Relaxed crystal structures

Mg3BiSb (P21/m), relaxed in HSE06:
{"group": "P2_1/m", "cell": {"a": 7.98, "b": 4.621, "c": 7.301, "beta": 89.97}, "sites": [["Mg", "2e", 0.237, 0.25, 0.0008], ["Mg", "2e", 0.5846, 0.25, 0.6311], ["Mg", "2e", 0.9172, 0.25, 0.3682], ["Bi", "2e", 0.5834, 0.25, 0.2189], ["Sb", "2e", 0.9181, 0.25, 0.7694]]}

Mg2SbN3 (C2/m), relaxed in HSE06:
{"group": "C2/m", "cell": {"a": 5.374, "b": 9.301, "c": 5.4, "beta": 109.48}, "sites": [["Sb", "4g", 0, 0.1673, 0], ["Mg", "2b", 0, 0.5, 0], ["Mg", "2c", 0, 0, 0.5], ["Mg", "4h", 0, 0.6632, 0.5], ["N", "4i", 0.2289, 0, 0.2372], ["N", "8j", 0.2538, 0.3251, 0.234]]}

Sr3AsP2 (P-62m), relaxed in HSE06:
{"group": "P-62m", "cell": {"a": 8.155, "c": 6.098}, "sites": [["Sr", "3f", 0.3147, 0, 0], ["Sr", "3g", 0.6379, 0, 0.5], ["As", "2e", 0, 0, 0.2976], ["P", "4h", "1/3", "2/3", 0.1903]]}
